Relaxed surfaces of BNi14Pd2 (I4/mmm)

Miller indices refer to the conventional cell with roughly a = 7.2 Å, c = 7.2 Å. A slab's termination, or an adsorbate's site, needn't be the most stable one. Unless it was free, the lattice is the bulk crystal's, which may come from another functional.

A (111) slab (5 B, 70 Ni and 10 Pd atoms, net moment 50.6 μB), relaxed in r2SCAN with the first 50 atoms held:
85
Lattice="10.1735 0 0 5.0774 8.8158 0 0 0 23.6939" pbc="T T F"
Pd 8.882 2.198 5.878
Ni 10.265 4.266 5.927
Pd 6.338 6.6 5.878
Ni 8.819 6.766 5.927
Ni 0.033 0.019 6.049
Ni 5.061 0.035 6
Ni 2.581 0.08 6.039
Ni 1.357 2.197 6.039
Ni 6.317 2.257 6.011
Ni 5.108 4.348 6.011
Ni 2.556 4.368 6
Ni 7.64 4.417 6.042
Ni 11.584 6.696 5.968
Ni 13.959 6.66 5.995
Ni 12.738 8.772 5.995
Ni 3.841 2.22 6.068
B 10.142 5.863 6.878
Pd 6.374 0.739 8.039
Ni 1.366 0.79 8.004
Ni 3.8 0.763 8.019
Ni 8.879 0.803 7.992
Ni 2.558 2.912 8.019
Ni 10.171 2.948 8.001
Ni 5.109 2.953 8.038
Ni 7.645 2.985 8.048
Ni 6.402 5.135 8.048
Pd 3.822 5.155 8.039
Ni 5.127 7.294 7.992
Ni 7.631 7.342 8.001
Ni 12.737 7.363 8.043
Ni 8.86 5.122 8.105
Ni 11.468 5.149 8.068
Ni 10.185 7.368 8.068
B 0.009 0.005 9.072
Ni 6.446 3.726 10.045
Ni 5.096 1.419 10.07
Ni 2.553 1.476 10.111
Ni 7.639 1.476 10.111
Ni 3.773 3.708 10.07
Ni 8.871 3.701 10.08
Pd 11.452 3.68 10.111
Ni 7.635 5.84 10.08
Ni 5.091 5.883 10.111
Ni 10.178 5.883 10.111
Ni 12.721 5.927 10.141
Pd 8.904 8.087 10.111
Ni 11.485 8.066 10.141
Ni 10.183 1.533 10.151
Ni 13.91 8.041 10.177
Ni 6.41 8.059 10.151
B 5.114 2.956 11.158
Ni 11.496 6.645 12.115
Ni 0.002 0.001 12.159
Ni 2.549 0.038 12.197
Ni 5.108 0 12.223
Ni 6.408 2.142 12.235
Ni 1.305 2.19 12.197
Ni 3.743 2.164 12.216
Pd 8.914 2.198 12.187
Ni 2.549 4.426 12.223
Ni 7.618 4.404 12.186
Ni 10.169 4.388 12.159
Ni 5.054 4.483 12.235
Pd 6.354 6.627 12.187
Ni 8.878 6.622 12.159
Ni 13.951 6.639 12.168
Ni 12.716 8.776 12.168
B 10.202 5.897 13.333
Ni 8.895 0.737 14.24
Ni 1.355 0.783 14.16
Ni 3.777 0.754 14.187
Ni 2.538 2.897 14.187
Ni 5.085 2.939 14.178
Ni 10.214 2.934 14.238
Ni 7.616 2.998 14.233
Ni 6.399 5.104 14.233
Ni 5.078 7.34 14.24
Ni 12.693 7.337 14.181
Ni 7.64 7.387 14.238
Ni 11.524 5.016 14.303
Ni 8.774 5.072 14.27
Ni 10.098 7.482 14.303
Pd 6.368 0.751 14.351
Pd 3.829 5.143 14.351
B 0.072 0.041 15.271

A (111) slab (5 B, 70 Ni and 10 Pd atoms, net moment 50.5 μB), relaxed in r2SCAN with the first 35 atoms held:
85
Lattice="10.1735 0 0 5.0774 8.8158 0 0 0 23.6939" pbc="T T F"
B 0.071 0.041 5.92
Pd 6.374 0.756 6.871
Ni 11.526 5.038 6.92
Pd 3.836 5.147 6.871
Ni 8.794 5.083 6.927
Ni 10.119 7.473 6.92
Ni 8.903 0.75 6.951
Ni 1.367 0.79 7.014
Ni 3.793 0.751 6.991
Ni 2.544 2.912 6.991
Ni 5.099 2.948 7.004
Ni 10.222 2.943 6.951
Ni 7.627 3.008 6.953
Ni 6.413 5.108 6.953
Ni 5.093 7.341 6.951
Ni 7.652 7.389 6.951
Ni 12.716 7.351 7.014
B 10.197 5.894 7.915
Ni 3.746 2.165 8.94
Ni 0.014 0.008 9.006
Ni 5.101 0.008 9.006
Ni 2.557 0.051 8.976
Ni 1.321 2.191 8.976
Ni 6.419 2.184 8.966
Pd 8.913 2.212 9.006
Ni 2.553 4.416 9.006
Ni 7.639 4.416 9.006
Ni 10.183 4.359 9.046
Ni 5.096 4.473 8.966
Pd 6.365 6.62 9.006
Ni 8.859 6.648 9.046
Ni 13.958 6.641 9.036
Ni 12.721 8.781 9.036
Ni 11.533 6.667 9.072
B 5.096 2.946 10.045
Ni 10.181 1.538 11.048
Ni 13.878 8.022 10.991
Ni 6.414 8.055 11.048
Ni 5.098 1.409 11.114
Ni 2.555 1.477 11.068
Ni 7.639 1.478 11.083
Ni 3.765 3.714 11.114
Ni 8.867 3.694 11.122
Pd 11.447 3.681 11.097
Ni 7.627 5.84 11.122
Ni 5.093 5.882 11.083
Ni 10.17 5.879 11.069
Ni 12.715 5.915 11.06
Pd 8.903 8.082 11.097
Ni 11.472 8.066 11.06
Ni 6.453 3.73 11.168
B 15.215 8.795 12.097
Ni 8.855 5.118 13.092
Ni 11.46 5.148 13.133
Ni 10.181 7.362 13.133
Pd 6.367 0.737 13.155
Ni 1.342 0.776 13.166
Ni 3.789 0.762 13.172
Ni 8.873 0.801 13.202
Ni 2.551 2.903 13.172
Ni 5.101 2.949 13.153
Ni 10.162 2.945 13.198
Ni 7.639 2.981 13.155
Pd 3.816 5.15 13.155
Ni 6.395 5.132 13.155
Ni 5.122 7.289 13.202
Ni 7.624 7.336 13.198
Ni 12.733 7.36 13.151
B 10.129 5.855 14.326
Ni 0.025 0.014 15.143
Ni 2.567 0.078 15.145
Ni 1.348 2.185 15.145
Ni 3.833 2.216 15.124
Ni 5.051 0.033 15.193
Ni 6.309 2.253 15.185
Ni 5.101 4.343 15.185
Ni 2.55 4.361 15.193
Ni 7.636 4.414 15.159
Ni 11.577 6.692 15.225
Ni 13.951 6.655 15.197
Ni 12.73 8.768 15.197
Pd 8.874 2.194 15.321
Ni 10.262 4.258 15.273
Pd 6.33 6.594 15.321
Ni 8.811 6.767 15.273

A (111) slab with H2O added as an adsorbate (5 B, 2 H, 70 Ni, 1 O and 10 Pd atoms, net moment 48.8 μB), relaxed in r2SCAN with the first 50 atoms held:
88
Lattice="10.1735 0 0 5.0774 8.8158 0 0 0 23.6939" pbc="T T F"
Pd 8.882 2.198 5.878
Ni 10.265 4.266 5.927
Pd 6.338 6.6 5.878
Ni 8.819 6.766 5.927
Ni 0.033 0.019 6.049
Ni 5.061 0.035 6
Ni 2.581 0.08 6.039
Ni 1.357 2.197 6.039
Ni 6.317 2.257 6.011
Ni 5.108 4.348 6.011
Ni 2.556 4.368 6
Ni 7.64 4.417 6.042
Ni 11.584 6.696 5.968
Ni 13.959 6.66 5.995
Ni 12.738 8.772 5.995
Ni 3.841 2.22 6.068
B 10.142 5.863 6.878
Pd 6.374 0.739 8.039
Ni 1.366 0.79 8.004
Ni 3.8 0.763 8.019
Ni 8.879 0.803 7.992
Ni 2.558 2.912 8.019
Ni 10.171 2.948 8.001
Ni 5.109 2.953 8.038
Ni 7.645 2.985 8.048
Ni 6.402 5.135 8.048
Pd 3.822 5.155 8.039
Ni 5.127 7.294 7.992
Ni 7.631 7.342 8.001
Ni 12.737 7.363 8.043
Ni 8.86 5.122 8.105
Ni 11.468 5.149 8.068
Ni 10.185 7.368 8.068
B 0.009 0.005 9.072
Ni 6.446 3.726 10.045
Ni 5.096 1.419 10.07
Ni 2.553 1.476 10.111
Ni 7.639 1.476 10.111
Ni 3.773 3.708 10.07
Ni 8.871 3.701 10.08
Pd 11.452 3.68 10.111
Ni 7.635 5.84 10.08
Ni 5.091 5.883 10.111
Ni 10.178 5.883 10.111
Ni 12.721 5.927 10.141
Pd 8.904 8.087 10.111
Ni 11.485 8.066 10.141
Ni 10.183 1.533 10.151
Ni 13.91 8.041 10.177
Ni 6.41 8.059 10.151
B 5.112 2.955 11.16
Ni 11.495 6.646 12.12
Ni 0.001 0 12.153
Ni 2.547 0.038 12.198
Ni 5.107 0 12.227
Ni 6.406 2.14 12.233
Ni 1.304 2.193 12.195
Ni 3.741 2.161 12.213
Pd 8.912 2.193 12.194
Ni 2.548 4.424 12.228
Ni 7.619 4.401 12.191
Ni 10.167 4.388 12.162
Ni 5.052 4.482 12.235
Pd 6.354 6.624 12.184
Ni 8.88 6.62 12.158
Ni 13.948 6.633 12.163
Ni 12.718 8.776 12.172
B 10.201 5.898 13.338
Ni 1.32 0.766 14.164
Ni 3.763 0.751 14.18
Ni 2.533 2.884 14.182
Ni 5.08 2.934 14.172
Ni 10.221 2.935 14.235
Ni 7.621 2.998 14.232
Ni 6.401 5.111 14.231
Ni 12.708 7.341 14.18
Ni 5.081 7.368 14.229
Ni 7.641 7.392 14.227
Pd 6.392 0.749 14.347
Ni 8.946 0.715 14.263
Ni 11.526 5.019 14.306
Ni 8.774 5.075 14.278
Ni 10.1 7.484 14.307
Pd 3.838 5.154 14.352
B 0.106 0.015 15.411
O 5.43 8.723 16.97
H 1.256 0.246 17.12
H 5.431 7.769 17.176

A (111) slab with H2O added as an adsorbate (5 B, 2 H, 70 Ni, 1 O and 10 Pd atoms, net moment 48.6 μB), relaxed in r2SCAN with the first 35 atoms held:
88
Lattice="10.1735 0 0 5.0774 8.8158 0 0 0 23.6939" pbc="T T F"
B 0.071 0.041 5.92
Pd 6.374 0.756 6.871
Ni 11.526 5.038 6.92
Pd 3.836 5.147 6.871
Ni 8.794 5.083 6.927
Ni 10.119 7.473 6.92
Ni 8.903 0.75 6.951
Ni 1.367 0.79 7.014
Ni 3.793 0.751 6.991
Ni 2.544 2.912 6.991
Ni 5.099 2.948 7.004
Ni 10.222 2.943 6.951
Ni 7.627 3.008 6.953
Ni 6.413 5.108 6.953
Ni 5.093 7.341 6.951
Ni 7.652 7.389 6.951
Ni 12.716 7.351 7.014
B 10.197 5.894 7.915
Ni 3.746 2.165 8.94
Ni 0.014 0.008 9.006
Ni 5.101 0.008 9.006
Ni 2.557 0.051 8.976
Ni 1.321 2.191 8.976
Ni 6.419 2.184 8.966
Pd 8.913 2.212 9.006
Ni 2.553 4.416 9.006
Ni 7.639 4.416 9.006
Ni 10.183 4.359 9.046
Ni 5.096 4.473 8.966
Pd 6.365 6.62 9.006
Ni 8.859 6.648 9.046
Ni 13.958 6.641 9.036
Ni 12.721 8.781 9.036
Ni 11.533 6.667 9.072
B 5.096 2.946 10.045
Ni 10.186 1.54 11.045
Ni 13.886 8.023 10.989
Ni 6.417 8.059 11.048
Ni 5.1 1.41 11.11
Ni 2.559 1.481 11.066
Ni 7.643 1.477 11.082
Ni 3.77 3.716 11.123
Ni 8.872 3.694 11.121
Pd 11.45 3.686 11.103
Ni 7.629 5.84 11.123
Ni 5.091 5.879 11.088
Ni 10.174 5.88 11.069
Ni 12.718 5.915 11.069
Pd 8.906 8.082 11.095
Ni 11.478 8.066 11.058
Ni 6.457 3.731 11.163
B 15.22 8.801 12.099
Ni 5.105 2.951 13.147
Ni 6.402 5.134 13.148
Ni 8.863 5.121 13.093
Ni 10.186 7.362 13.127
Ni 12.742 7.366 13.138
Pd 6.37 0.739 13.15
Ni 1.352 0.778 13.162
Ni 3.792 0.764 13.165
Ni 8.878 0.805 13.2
Ni 2.551 2.919 13.192
Ni 10.166 2.946 13.195
Ni 7.645 2.982 13.153
Pd 3.813 5.147 13.185
Ni 11.474 5.139 13.162
Ni 5.135 7.287 13.191
Ni 7.631 7.335 13.193
B 10.136 5.866 14.329
Ni 0.036 0.02 15.133
Ni 2.576 0.078 15.139
Ni 1.345 2.172 15.133
Ni 3.856 2.201 15.104
Ni 5.057 0.036 15.191
Ni 6.317 2.242 15.186
Ni 5.147 4.332 15.162
Ni 7.645 4.416 15.158
Ni 11.58 6.734 15.206
Ni 13.959 6.715 15.172
Ni 12.731 8.788 15.198
Pd 8.878 2.196 15.323
Ni 10.24 4.26 15.261
Ni 2.57 4.367 15.308
Pd 6.331 6.593 15.319
Ni 8.815 6.766 15.276
O 2.619 4.412 17.409
H 12.98 5.339 17.615
H 3.407 3.922 17.679

A (111) slab with H2O added as an adsorbate (5 B, 2 H, 70 Ni, 1 O and 10 Pd atoms, net moment 48.2 μB), relaxed in r2SCAN with the first 50 atoms held:
88
Lattice="10.1735 0 0 5.0774 8.8158 0 0 0 23.6939" pbc="T T F"
Pd 8.882 2.198 5.878
Ni 10.265 4.266 5.927
Pd 6.338 6.6 5.878
Ni 8.819 6.766 5.927
Ni 0.033 0.019 6.049
Ni 5.061 0.035 6
Ni 2.581 0.08 6.039
Ni 1.357 2.197 6.039
Ni 6.317 2.257 6.011
Ni 5.108 4.348 6.011
Ni 2.556 4.368 6
Ni 7.64 4.417 6.042
Ni 11.584 6.696 5.968
Ni 13.959 6.66 5.995
Ni 12.738 8.772 5.995
Ni 3.841 2.22 6.068
B 10.142 5.863 6.878
Pd 6.374 0.739 8.039
Ni 1.366 0.79 8.004
Ni 3.8 0.763 8.019
Ni 8.879 0.803 7.992
Ni 2.558 2.912 8.019
Ni 10.171 2.948 8.001
Ni 5.109 2.953 8.038
Ni 7.645 2.985 8.048
Ni 6.402 5.135 8.048
Pd 3.822 5.155 8.039
Ni 5.127 7.294 7.992
Ni 7.631 7.342 8.001
Ni 12.737 7.363 8.043
Ni 8.86 5.122 8.105
Ni 11.468 5.149 8.068
Ni 10.185 7.368 8.068
B 0.009 0.005 9.072
Ni 6.446 3.726 10.045
Ni 5.096 1.419 10.07
Ni 2.553 1.476 10.111
Ni 7.639 1.476 10.111
Ni 3.773 3.708 10.07
Ni 8.871 3.701 10.08
Pd 11.452 3.68 10.111
Ni 7.635 5.84 10.08
Ni 5.091 5.883 10.111
Ni 10.178 5.883 10.111
Ni 12.721 5.927 10.141
Pd 8.904 8.087 10.111
Ni 11.485 8.066 10.141
Ni 10.183 1.533 10.151
Ni 13.91 8.041 10.177
Ni 6.41 8.059 10.151
B 5.117 2.958 11.157
Ni 11.493 6.643 12.026
Ni 0.016 0.01 12.229
Ni 2.536 0.046 12.234
Ni 1.305 2.174 12.236
Ni 3.743 2.164 12.198
Ni 6.405 2.156 12.246
Pd 8.916 2.223 12.179
Ni 7.639 4.415 12.177
Ni 10.19 4.445 12.197
Ni 12.705 4.414 12.249
Ni 5.067 4.473 12.248
Pd 6.376 6.615 12.175
Ni 8.938 6.611 12.192
Ni 13.949 6.569 12.152
Ni 10.171 8.802 12.243
Ni 12.655 8.806 12.152
B 10.371 6.002 13.436
B 13.865 8.012 13.448
Ni 3.75 0.783 14.169
Ni 2.554 2.854 14.184
Ni 5.085 2.94 14.185
Ni 10.204 2.922 14.225
Ni 7.637 3.017 14.228
Ni 6.426 5.113 14.227
Ni 8.837 5.111 14.248
Ni 12.329 7.13 14.196
Ni 7.628 7.382 14.214
Ni 1.283 0.742 14.323
Ni 8.93 0.867 14.327
Ni 5.214 7.306 14.327
Pd 6.351 0.765 14.378
Ni 11.505 4.87 14.402
Pd 3.833 5.125 14.378
Ni 9.958 7.54 14.417
O 1.336 0.738 16.456
H 0.564 0.222 16.725
H 2.103 0.192 16.675

A (111) slab with NH3 added as an adsorbate (5 B, 3 H, 1 N, 70 Ni and 10 Pd atoms, net moment 48.9 μB), relaxed in r2SCAN with the first 50 atoms held:
89
Lattice="10.1735 0 0 5.0774 8.8158 0 0 0 23.6939" pbc="T T F"
Pd 8.882 2.198 5.878
Ni 10.265 4.266 5.927
Pd 6.338 6.6 5.878
Ni 8.819 6.766 5.927
Ni 0.033 0.019 6.049
Ni 5.061 0.035 6
Ni 2.581 0.08 6.039
Ni 1.357 2.197 6.039
Ni 6.317 2.257 6.011
Ni 5.108 4.348 6.011
Ni 2.556 4.368 6
Ni 7.64 4.417 6.042
Ni 11.584 6.696 5.968
Ni 13.959 6.66 5.995
Ni 12.738 8.772 5.995
Ni 3.841 2.22 6.068
B 10.142 5.863 6.878
Pd 6.374 0.739 8.039
Ni 1.366 0.79 8.004
Ni 3.8 0.763 8.019
Ni 8.879 0.803 7.992
Ni 2.558 2.912 8.019
Ni 10.171 2.948 8.001
Ni 5.109 2.953 8.038
Ni 7.645 2.985 8.048
Ni 6.402 5.135 8.048
Pd 3.822 5.155 8.039
Ni 5.127 7.294 7.992
Ni 7.631 7.342 8.001
Ni 12.737 7.363 8.043
Ni 8.86 5.122 8.105
Ni 11.468 5.149 8.068
Ni 10.185 7.368 8.068
B 0.009 0.005 9.072
Ni 6.446 3.726 10.045
Ni 5.096 1.419 10.07
Ni 2.553 1.476 10.111
Ni 7.639 1.476 10.111
Ni 3.773 3.708 10.07
Ni 8.871 3.701 10.08
Pd 11.452 3.68 10.111
Ni 7.635 5.84 10.08
Ni 5.091 5.883 10.111
Ni 10.178 5.883 10.111
Ni 12.721 5.927 10.141
Pd 8.904 8.087 10.111
Ni 11.485 8.066 10.141
Ni 10.183 1.533 10.151
Ni 13.91 8.041 10.177
Ni 6.41 8.059 10.151
B 5.112 2.955 11.16
Ni 11.496 6.645 12.12
Ni 0.001 0.001 12.152
Ni 2.549 0.037 12.198
Ni 5.106 0 12.228
Ni 6.406 2.141 12.234
Ni 1.304 2.19 12.198
Ni 3.74 2.162 12.213
Pd 8.912 2.199 12.187
Ni 2.548 4.425 12.228
Ni 7.619 4.404 12.192
Ni 10.169 4.391 12.16
Ni 5.053 4.483 12.234
Pd 6.353 6.625 12.187
Ni 8.88 6.621 12.16
Ni 13.951 6.637 12.167
Ni 12.714 8.777 12.167
B 10.203 5.898 13.34
Ni 8.94 0.722 14.242
Ni 1.312 0.757 14.168
Ni 3.761 0.753 14.18
Ni 2.53 2.883 14.18
Ni 5.079 2.936 14.172
Ni 10.22 2.935 14.229
Ni 7.624 2.997 14.231
Ni 6.402 5.111 14.232
Ni 12.709 7.346 14.179
Ni 5.085 7.388 14.243
Ni 7.644 7.391 14.229
Pd 6.391 0.751 14.35
Ni 11.528 5.019 14.309
Ni 8.777 5.074 14.279
Pd 3.841 5.163 14.349
Ni 10.103 7.484 14.309
B 0.076 0.045 15.441
N 0.15 0.089 17.021
H 10.599 1.022 17.328
H 5.918 8.233 17.355
H 14.494 8.677 17.427

A (111) slab with NH3 added as an adsorbate (5 B, 3 H, 1 N, 70 Ni and 10 Pd atoms, net moment 48.1 μB), relaxed in r2SCAN with the first 50 atoms held:
89
Lattice="10.1735 0 0 5.0774 8.8158 0 0 0 23.6939" pbc="T T F"
Pd 8.882 2.198 5.878
Ni 10.265 4.266 5.927
Pd 6.338 6.6 5.878
Ni 8.819 6.766 5.927
Ni 0.033 0.019 6.049
Ni 5.061 0.035 6
Ni 2.581 0.08 6.039
Ni 1.357 2.197 6.039
Ni 6.317 2.257 6.011
Ni 5.108 4.348 6.011
Ni 2.556 4.368 6
Ni 7.64 4.417 6.042
Ni 11.584 6.696 5.968
Ni 13.959 6.66 5.995
Ni 12.738 8.772 5.995
Ni 3.841 2.22 6.068
B 10.142 5.863 6.878
Pd 6.374 0.739 8.039
Ni 1.366 0.79 8.004
Ni 3.8 0.763 8.019
Ni 8.879 0.803 7.992
Ni 2.558 2.912 8.019
Ni 10.171 2.948 8.001
Ni 5.109 2.953 8.038
Ni 7.645 2.985 8.048
Ni 6.402 5.135 8.048
Pd 3.822 5.155 8.039
Ni 5.127 7.294 7.992
Ni 7.631 7.342 8.001
Ni 12.737 7.363 8.043
Ni 8.86 5.122 8.105
Ni 11.468 5.149 8.068
Ni 10.185 7.368 8.068
B 0.009 0.005 9.072
Ni 6.446 3.726 10.045
Ni 5.096 1.419 10.07
Ni 2.553 1.476 10.111
Ni 7.639 1.476 10.111
Ni 3.773 3.708 10.07
Ni 8.871 3.701 10.08
Pd 11.452 3.68 10.111
Ni 7.635 5.84 10.08
Ni 5.091 5.883 10.111
Ni 10.178 5.883 10.111
Ni 12.721 5.927 10.141
Pd 8.904 8.087 10.111
Ni 11.485 8.066 10.141
Ni 10.183 1.533 10.151
Ni 13.91 8.041 10.177
Ni 6.41 8.059 10.151
B 5.119 2.959 11.156
Ni 11.493 6.643 12.022
Ni 0.019 0.011 12.237
Ni 2.53 0.049 12.242
Ni 1.305 2.168 12.242
Ni 3.744 2.164 12.193
Ni 6.406 2.158 12.246
Pd 8.917 2.226 12.175
Ni 7.639 4.416 12.175
Ni 10.193 4.449 12.196
Ni 12.705 4.418 12.245
Ni 5.067 4.475 12.246
Pd 6.379 6.616 12.175
Ni 8.942 6.612 12.196
Ni 13.948 6.572 12.154
Ni 10.17 8.805 12.245
Ni 12.657 8.806 12.154
B 10.385 6.003 13.441
B 13.86 8.012 13.455
Ni 3.752 0.789 14.166
Ni 2.556 2.857 14.166
Ni 5.085 2.939 14.183
Ni 10.204 2.928 14.216
Ni 7.64 3.02 14.226
Ni 6.43 5.113 14.226
Ni 8.843 5.112 14.245
Ni 12.32 7.122 14.194
Ni 7.63 7.38 14.216
Ni 8.932 0.876 14.321
Ni 5.217 7.303 14.321
Ni 1.284 0.742 14.38
Pd 6.356 0.766 14.379
Ni 11.508 4.864 14.411
Pd 3.836 5.126 14.379
Ni 9.959 7.545 14.411
N 1.314 0.76 16.418
H 2.143 1.239 16.759
H 10.673 1.238 16.79
H 6.4 8.631 16.79
